Relaxed structures: I4/mmm Pt2Si(101) on Fm-3m VN(100)

3 cells of Pt2Si(101) on 5 of VN(100), with [1-1-1] along [001]; the film is strained by +2.0% and −2.3% in the plane and +0.3% along its normal. The learned potential PET-MAD placed the film on the substrate, for up to three pairs of terminations. DFT then relaxed up to 6 Å on each side of the interface, with the rest of the substrate held and the rest of the film rigid, and the same atoms of each slab alone.

The interface (30 N, 24 Pt, 12 Si and 30 V atoms), relaxed in r2SCAN+rVV10:
96
Lattice="2.8987 2.8987 0 -8.6962 5.7975 0 0 0 38.4" pbc="T T F"
N -2.894 2.902 7.323
N 0.005 2.902 7.323
N -8.692 5.801 7.323
N -5.793 5.801 7.323
N -2.894 5.801 7.323
V -1.449 1.45 7.571
V 1.45 1.45 7.571
V -4.348 4.349 7.571
V -1.449 4.349 7.571
V -4.348 7.248 7.571
V -2.897 2.895 9.373
V 0.002 2.895 9.373
V -5.795 5.794 9.373
V -2.897 5.794 9.373
V -5.795 8.693 9.373
N -1.445 1.447 9.484
N -4.344 4.346 9.484
N -1.445 4.346 9.484
N -7.243 7.245 9.484
N -4.344 7.245 9.484
N 0 0 11.519
V -1.449 1.449 11.519
V 1.449 1.449 11.519
N -2.899 2.899 11.519
N 0 2.899 11.519
V -4.348 4.348 11.519
V -1.449 4.348 11.519
N -5.798 5.798 11.519
N -2.899 5.798 11.519
V -4.348 7.247 11.519
V -2.699 2.878 13.505
V -0.214 2.85 13.488
N -4.269 4.358 13.55
N -1.459 4.459 13.514
V -5.9 5.619 13.473
V -2.931 5.993 13.485
N -4.496 7.185 13.536
V -5.805 8.669 13.547
N -1.495 1.312 13.597
N 1.405 1.421 13.569
V -1.571 4.309 15.547
N -2.897 2.794 15.571
N -0.119 2.837 15.559
V -4.272 4.36 15.624
N -8.555 5.793 15.599
N -5.802 5.803 15.57
N -2.869 5.824 15.57
V -4.3 7.185 15.611
V -1.441 1.199 15.678
V 1.49 1.612 15.653
V 0.028 2.858 17.506
V 2.827 2.911 17.529
V -2.949 3.002 17.491
V -5.683 5.673 17.514
N -1.447 4.327 17.573
V -2.922 5.705 17.586
N -4.344 7.206 17.602
N -4.362 4.292 17.691
N -7.241 7.224 17.746
N -1.479 1.441 17.762
Pt -6.845 6.688 19.832
Pt -2.005 1.882 19.87
Pt -2.908 5.752 20.216
Si -5.191 5.138 20.621
Si -0.372 0.253 20.716
Si -1.287 4.1 20.661
Pt 0.304 2.501 21.525
Pt -4.572 7.407 21.549
Pt -3.497 3.449 21.585
Pt -5.127 5.141 23.128
Pt -0.316 0.323 23.188
Pt -1.246 4.166 23.185
Si 0.373 2.569 23.987
Si -3.489 3.545 23.988
Si -4.454 7.404 23.979
Pt -1.852 1.941 24.808
Pt -2.818 5.806 24.808
Pt -6.683 6.772 24.808
Pt 0.511 2.63 26.453
Pt -3.354 3.596 26.453
Pt -4.32 7.461 26.453
Si -1.731 1.983 27.262
Si -2.697 5.848 27.262
Si -6.563 6.815 27.262
Pt -0.101 0.374 28.091
Pt -1.068 4.239 28.091
Pt -4.933 5.206 28.091
Pt -1.72 2.014 29.669
Pt -2.686 5.879 29.669
Pt -6.551 6.845 29.669
Si -0.128 0.422 30.636
Si -1.094 4.287 30.636
Si -4.959 5.253 30.636
Pt 0.527 2.667 31.118
Pt -3.338 3.634 31.118
Pt -4.305 7.499 31.118

The strained slab of I4/mmm Pt2Si(101) alone (24 Pt and 12 Si atoms), relaxed in r2SCAN+rVV10:
36
Lattice="2.8987 2.8987 0 -8.6962 5.7975 0 0 0 24" pbc="T T F"
Pt -1.855 1.906 6.504
Pt -2.821 5.771 6.504
Pt -6.686 6.737 6.503
Si -0.233 0.291 7.02
Si -1.199 4.156 7.02
Si -5.064 5.122 7.02
Pt 0.396 2.56 7.942
Pt -3.469 3.526 7.943
Pt -4.435 7.391 7.942
Pt -0.25 0.339 9.537
Pt -1.216 4.204 9.537
Pt -5.081 5.17 9.537
Si 0.408 2.597 10.365
Si -3.457 3.563 10.365
Si -4.423 7.428 10.365
Pt -1.83 1.956 11.18
Pt -2.796 5.821 11.18
Pt -6.661 6.787 11.18
Pt 0.534 2.645 12.824
Pt -3.331 3.611 12.824
Pt -4.298 7.476 12.824
Si -1.709 1.999 13.633
Si -2.675 5.864 13.633
Si -6.54 6.83 13.633
Pt -0.079 0.39 14.462
Pt -1.045 4.255 14.462
Pt -4.91 5.221 14.462
Pt -1.698 2.029 16.04
Pt -2.664 5.894 16.04
Pt -6.529 6.86 16.04
Si -0.105 0.437 17.007
Si -1.072 4.302 17.007
Si -4.937 5.268 17.007
Pt 0.549 2.683 17.489
Pt -3.316 3.649 17.489
Pt -4.282 7.514 17.489
